Relaxed crystal structures

V6O11F (Amm2), relaxed in r2SCAN:
{"group": "Amm2", "cell": {"a": 8.593, "b": 6.366, "c": 6.535}, "sites": [["V", "2a", 0, 0, 0], ["V", "2b", 0.5, 0, 0.4749], ["V", "4c", 0.1825, 0, 0.4528], ["V", "4c", 0.3367, 0, 0.9552], ["O", "2a", 0, 0, 0.2771], ["O", "4c", 0.3291, 0, 0.2657], ["O", "4c", 0.3298, 0, 0.6689], ["O", "4e", 0.5, 0.2028, 0.9678], ["O", "8f", 0.1614, 0.1993, 0.9704], ["F", "2a", 0, 0, 0.6651]]}

Mg2V4B10F (C2/m), relaxed in r2SCAN:
{"group": "C2/m", "cell": {"a": 5.223, "b": 3.02, "c": 18.939, "beta": 94.55}, "sites": [["Mg", "4i", 0.1184, 0, 0.9062], ["V", "4i", 0.0226, 0, 0.5786], ["V", "4i", 0.0685, 0, 0.7381], ["B", "4i", 0.2408, 0, 0.1784], ["B", "4i", 0.2876, 0, 0.3409], ["B", "4i", 0.3331, 0, 0.5], ["B", "4i", 0.3792, 0, 0.6592], ["B", "4i", 0.4261, 0, 0.8221], ["F", "2a", 0, 0, 0]]}

LiMg2V4B10F2 (R-3m), no spin, relaxed in r2SCAN:
{"group": "R-3m", "cell": {"a": 3.003, "c": 62.422}, "sites": [["V", "6c", 0, 0, 0.024], ["V", "6c", 0, 0, 0.0717], ["Mg", "6c", 0, 0, 0.1228], ["B", "6c", 0, 0, 0.3332], ["B", "6c", 0, 0, 0.3815], ["B", "6c", 0, 0, 0.2853], ["B", "6c", 0, 0, 0.431], ["B", "6c", 0, 0, 0.237], ["F", "6c", 0, 0, 0.1847], ["Li", "3b", 0, 0, 0.5]]}

Li3V4B10F2 (R-3m), relaxed in r2SCAN:
{"group": "R-3m", "cell": {"a": 2.96, "c": 61.379}, "sites": [["V", "6c", 0, 0, 0.0247], ["V", "6c", 0, 0, 0.0736], ["Li", "6c", 0, 0, 0.129], ["B", "6c", 0, 0, 0.3333], ["B", "6c", 0, 0, 0.3828], ["B", "6c", 0, 0, 0.2839], ["B", "6c", 0, 0, 0.4322], ["B", "6c", 0, 0, 0.2346], ["F", "6c", 0, 0, 0.185], ["Li", "3b", 0, 0, 0.5]]}

Na3V4B10F2 (R-3m), relaxed in r2SCAN:
{"group": "R-3m", "cell": {"a": 2.995, "c": 66.115}, "sites": [["V", "6c", 0, 0, 0.0228], ["V", "6c", 0, 0, 0.0679], ["Na", "6c", 0, 0, 0.124], ["B", "6c", 0, 0, 0.3333], ["B", "6c", 0, 0, 0.379], ["B", "6c", 0, 0, 0.2876], ["B", "6c", 0, 0, 0.4245], ["B", "6c", 0, 0, 0.2422], ["F", "6c", 0, 0, 0.1879], ["Na", "3b", 0, 0, 0.5]]}

Li2MgV4B10F2 (R-3m), relaxed in r2SCAN:
{"group": "R-3m", "cell": {"a": 2.994, "c": 71.001}, "sites": [["V", "6c", 0, 0, 0.0212], ["V", "6c", 0, 0, 0.0634], ["Li", "6c", 0, 0, 0.105], ["B", "6c", 0, 0, 0.3333], ["B", "6c", 0, 0, 0.3757], ["B", "6c", 0, 0, 0.2909], ["B", "6c", 0, 0, 0.4182], ["B", "6c", 0, 0, 0.2485], ["F", "6c", 0, 0, 0.1803], ["Mg", "3b", 0, 0, 0.5]]}

Li5V4B10F2 (R-3m), relaxed in r2SCAN:
{"group": "R-3m", "cell": {"a": 2.967, "c": 77.047}, "sites": [["V", "6c", 0, 0, 0.0196], ["V", "6c", 0, 0, 0.0585], ["Li", "6c", 0, 0, 0.0992], ["Li", "6c", 0, 0, 0.1963], ["B", "6c", 0, 0, 0.3333], ["B", "6c", 0, 0, 0.3726], ["B", "6c", 0, 0, 0.294], ["B", "6c", 0, 0, 0.4119], ["B", "6c", 0, 0, 0.2548], ["F", "6c", 0, 0, 0.152], ["Li", "3b", 0, 0, 0.5]]}

Li3V4B10F2 (R-3m), relaxed in PBEsol:
{"group": "R-3m", "cell": {"a": 2.956, "c": 61.044}, "sites": [["V", "6c", 0, 0, 0.0246], ["V", "6c", 0, 0, 0.0734], ["Li", "6c", 0, 0, 0.1287], ["B", "6c", 0, 0, 0.3333], ["B", "6c", 0, 0, 0.3827], ["B", "6c", 0, 0, 0.284], ["B", "6c", 0, 0, 0.4319], ["B", "6c", 0, 0, 0.2349], ["F", "6c", 0, 0, 0.1853], ["Li", "3b", 0, 0, 0.5]]}

Li7V8B18F2 (P-3m1), relaxed in r2SCAN:
{"group": "P-3m1", "cell": {"a": 2.976, "c": 42.873}, "sites": [["V", "2c", 0, 0, 0.0351], ["V", "2c", 0, 0, 0.1055], ["V", "2c", 0, 0, 0.1758], ["V", "2c", 0, 0, 0.2458], ["B", "2d", "1/3", "2/3", 0], ["B", "2d", "1/3", "2/3", 0.0703], ["B", "2d", "1/3", "2/3", 0.9297], ["B", "2d", "1/3", "2/3", 0.1408], ["B", "2d", "1/3", "2/3", 0.8592], ["B", "2d", "1/3", "2/3", 0.2112], ["B", "2d", "1/3", "2/3", 0.7888], ["B", "2d", "1/3", "2/3", 0.2818], ["B", "2d", "1/3", "2/3", 0.7183], ["Li", "2c", 0, 0, 0.3183], ["Li", "2d", "1/3", "2/3", 0.3851], ["Li", "2d", "1/3", "2/3", 0.553], ["F", "2d", "1/3", "2/3", 0.4737], ["Li", "1b", 0, 0, 0.5]]}

NaLi6V8B18F2 (P3m1), relaxed in r2SCAN:
{"group": "P3m1", "cell": {"a": 2.981, "c": 43.493}, "sites": [["V", "1a", 0, 0, 0.0344], ["V", "1a", 0, 0, 0.1037], ["V", "1a", 0, 0, 0.173], ["V", "1a", 0, 0, 0.2419], ["V", "1a", 0, 0, 0.9652], ["V", "1a", 0, 0, 0.8959], ["V", "1a", 0, 0, 0.8266], ["V", "1a", 0, 0, 0.7577], ["B", "1b", "1/3", "2/3", -0.0002], ["B", "1b", "1/3", "2/3", 0.0691], ["B", "1b", "1/3", "2/3", 0.1385], ["B", "1b", "1/3", "2/3", 0.2078], ["B", "1b", "1/3", "2/3", 0.2773], ["B", "1b", "1/3", "2/3", 0.9305], ["B", "1b", "1/3", "2/3", 0.8611], ["B", "1b", "1/3", "2/3", 0.7918], ["B", "1b", "1/3", "2/3", 0.7223], ["B", "1c", "2/3", "1/3", -0.0002], ["B", "1c", "2/3", "1/3", 0.0691], ["B", "1c", "2/3", "1/3", 0.1385], ["B", "1c", "2/3", "1/3", 0.2078], ["B", "1c", "2/3", "1/3", 0.2773], ["B", "1c", "2/3", "1/3", 0.9305], ["B", "1c", "2/3", "1/3", 0.8611], ["B", "1c", "2/3", "1/3", 0.7918], ["B", "1c", "2/3", "1/3", 0.7223], ["Li", "1a", 0, 0, 0.3129], ["Na", "1b", "1/3", "2/3", 0.386], ["Li", "1c", "2/3", "1/3", 0.4553], ["F", "1b", "1/3", "2/3", 0.4809], ["Li", "1a", 0, 0, 0.5075], ["F", "1c", "2/3", "1/3", 0.5328], ["Li", "1b", "1/3", "2/3", 0.5598], ["Li", "1c", "2/3", "1/3", 0.6204], ["Li", "1a", 0, 0, 0.6863]]}

NaLi7V8B18F2 (P3m1), relaxed in r2SCAN:
{"group": "P3m1", "cell": {"a": 2.982, "c": 46.045}, "sites": [["V", "1a", 0, 0, 0.0326], ["V", "1a", 0, 0, 0.098], ["V", "1a", 0, 0, 0.1635], ["V", "1a", 0, 0, 0.2286], ["V", "1a", 0, 0, 0.9672], ["V", "1a", 0, 0, 0.9018], ["V", "1a", 0, 0, 0.8363], ["V", "1a", 0, 0, 0.7713], ["B", "1b", "1/3", "2/3", -0.0001], ["B", "1b", "1/3", "2/3", 0.0654], ["B", "1b", "1/3", "2/3", 0.1309], ["B", "1b", "1/3", "2/3", 0.1964], ["B", "1b", "1/3", "2/3", 0.262], ["B", "1b", "1/3", "2/3", 0.9345], ["B", "1b", "1/3", "2/3", 0.869], ["B", "1b", "1/3", "2/3", 0.8034], ["B", "1b", "1/3", "2/3", 0.7378], ["B", "1c", "2/3", "1/3", -0.0001], ["B", "1c", "2/3", "1/3", 0.0654], ["B", "1c", "2/3", "1/3", 0.1309], ["B", "1c", "2/3", "1/3", 0.1964], ["B", "1c", "2/3", "1/3", 0.262], ["B", "1c", "2/3", "1/3", 0.9345], ["B", "1c", "2/3", "1/3", 0.869], ["B", "1c", "2/3", "1/3", 0.8034], ["B", "1c", "2/3", "1/3", 0.7378], ["Li", "1a", 0, 0, 0.296], ["Li", "1c", "2/3", "1/3", 0.3572], ["Na", "1b", "1/3", "2/3", 0.4204], ["Li", "1c", "2/3", "1/3", 0.4856], ["F", "1b", "1/3", "2/3", 0.5098], ["Li", "1a", 0, 0, 0.5349], ["F", "1c", "2/3", "1/3", 0.5589], ["Li", "1b", "1/3", "2/3", 0.5842], ["Li", "1c", "2/3", "1/3", 0.6416], ["Li", "1a", 0, 0, 0.7038]]}

NaLi6MgV8B18F2 (P3m1), relaxed in r2SCAN:
{"group": "P3m1", "cell": {"a": 2.983, "c": 46.001}, "sites": [["V", "1a", 0, 0, 0.0329], ["V", "1a", 0, 0, 0.0984], ["V", "1a", 0, 0, 0.1639], ["V", "1a", 0, 0, 0.229], ["V", "1a", 0, 0, 0.9675], ["V", "1a", 0, 0, 0.902], ["V", "1a", 0, 0, 0.8365], ["V", "1a", 0, 0, 0.7714], ["B", "1b", "1/3", "2/3", 0.0002], ["B", "1b", "1/3", "2/3", 0.0657], ["B", "1b", "1/3", "2/3", 0.1313], ["B", "1b", "1/3", "2/3", 0.1968], ["B", "1b", "1/3", "2/3", 0.2625], ["B", "1b", "1/3", "2/3", 0.9347], ["B", "1b", "1/3", "2/3", 0.8691], ["B", "1b", "1/3", "2/3", 0.8036], ["B", "1b", "1/3", "2/3", 0.7379], ["B", "1c", "2/3", "1/3", 0.0002], ["B", "1c", "2/3", "1/3", 0.0657], ["B", "1c", "2/3", "1/3", 0.1313], ["B", "1c", "2/3", "1/3", 0.1968], ["B", "1c", "2/3", "1/3", 0.2625], ["B", "1c", "2/3", "1/3", 0.9347], ["B", "1c", "2/3", "1/3", 0.8691], ["B", "1c", "2/3", "1/3", 0.8035], ["B", "1c", "2/3", "1/3", 0.7378], ["Li", "1a", 0, 0, 0.2965], ["Li", "1c", "2/3", "1/3", 0.3577], ["Na", "1b", "1/3", "2/3", 0.4209], ["Li", "1c", "2/3", "1/3", 0.4859], ["F", "1b", "1/3", "2/3", 0.5105], ["Li", "1a", 0, 0, 0.5353], ["F", "1c", "2/3", "1/3", 0.5596], ["Li", "1b", "1/3", "2/3", 0.5847], ["Mg", "1c", "2/3", "1/3", 0.6428], ["Li", "1a", 0, 0, 0.7037]]}

LiVB3 (R-3m), relaxed in r2SCAN:
{"group": "R-3m", "cell": {"a": 2.972, "c": 36.928}, "sites": [["V", "6c", 0, 0, 0.0405], ["Li", "6c", 0, 0, 0.1241], ["B", "6c", 0, 0, 0.3333], ["B", "6c", 0, 0, 0.4154], ["B", "6c", 0, 0, 0.2512]]}

NaLi5Mg2V8B18F2 (P3m1), relaxed in r2SCAN:
{"group": "P3m1", "cell": {"a": 2.984, "c": 46.04}, "sites": [["V", "1a", 0, 0, 0.0329], ["V", "1a", 0, 0, 0.0983], ["V", "1a", 0, 0, 0.1638], ["V", "1a", 0, 0, 0.2288], ["V", "1a", 0, 0, 0.9676], ["V", "1a", 0, 0, 0.9021], ["V", "1a", 0, 0, 0.8367], ["V", "1a", 0, 0, 0.7717], ["B", "1b", "1/3", "2/3", 0.0002], ["B", "1b", "1/3", "2/3", 0.0657], ["B", "1b", "1/3", "2/3", 0.1312], ["B", "1b", "1/3", "2/3", 0.1967], ["B", "1b", "1/3", "2/3", 0.2623], ["B", "1b", "1/3", "2/3", 0.9348], ["B", "1b", "1/3", "2/3", 0.8693], ["B", "1b", "1/3", "2/3", 0.8038], ["B", "1b", "1/3", "2/3", 0.7382], ["B", "1c", "2/3", "1/3", 0.0002], ["B", "1c", "2/3", "1/3", 0.0657], ["B", "1c", "2/3", "1/3", 0.1312], ["B", "1c", "2/3", "1/3", 0.1967], ["B", "1c", "2/3", "1/3", 0.2623], ["B", "1c", "2/3", "1/3", 0.9348], ["B", "1c", "2/3", "1/3", 0.8693], ["B", "1c", "2/3", "1/3", 0.8038], ["B", "1c", "2/3", "1/3", 0.7381], ["Li", "1a", 0, 0, 0.2962], ["Mg", "1c", "2/3", "1/3", 0.3569], ["Na", "1b", "1/3", "2/3", 0.4223], ["Li", "1c", "2/3", "1/3", 0.4866], ["F", "1b", "1/3", "2/3", 0.5111], ["Li", "1a", 0, 0, 0.5359], ["F", "1c", "2/3", "1/3", 0.5601], ["Li", "1b", "1/3", "2/3", 0.5852], ["Mg", "1c", "2/3", "1/3", 0.6432], ["Li", "1a", 0, 0, 0.7041]]}
